Relaxed surfaces of Sn5TeS4 (Cmc21)

Miller indices refer to the conventional cell with roughly a = 4.1 Å, b = 59.0 Å, c = 4.6 Å. A slab's termination, or an adsorbate's site, needn't be the most stable one. Unless it was free, the lattice is the bulk crystal's, which may come from another functional.

A (010) slab (8 S, 10 Sn and 2 Te atoms), relaxed in r2SCAN:
20
Lattice="4.0716 0 0 0 4.6054 0 0 0 40.8302" pbc="T T F"
Sn 0 0.763 7.156
S 2.036 3.677 7.524
S 0 1.365 9.666
Sn 2.036 3.052 10.039
Sn 2.036 0.713 12.89
S 0 3.641 13.27
S 2.036 1.344 15.414
Sn 0 3.018 15.799
Sn 0 0.951 18.673
Te 2.036 3.513 19.19
Te 0 1.21 21.64
Sn 2.036 3.254 22.157
Sn 2.036 0.715 25.031
S 0 3.646 25.417
S 2.036 1.338 27.56
Sn 0 3.016 27.94
Sn 0 0.749 30.791
S 2.036 3.668 31.164
S 0 1.374 33.307
Sn 2.036 3.066 33.674
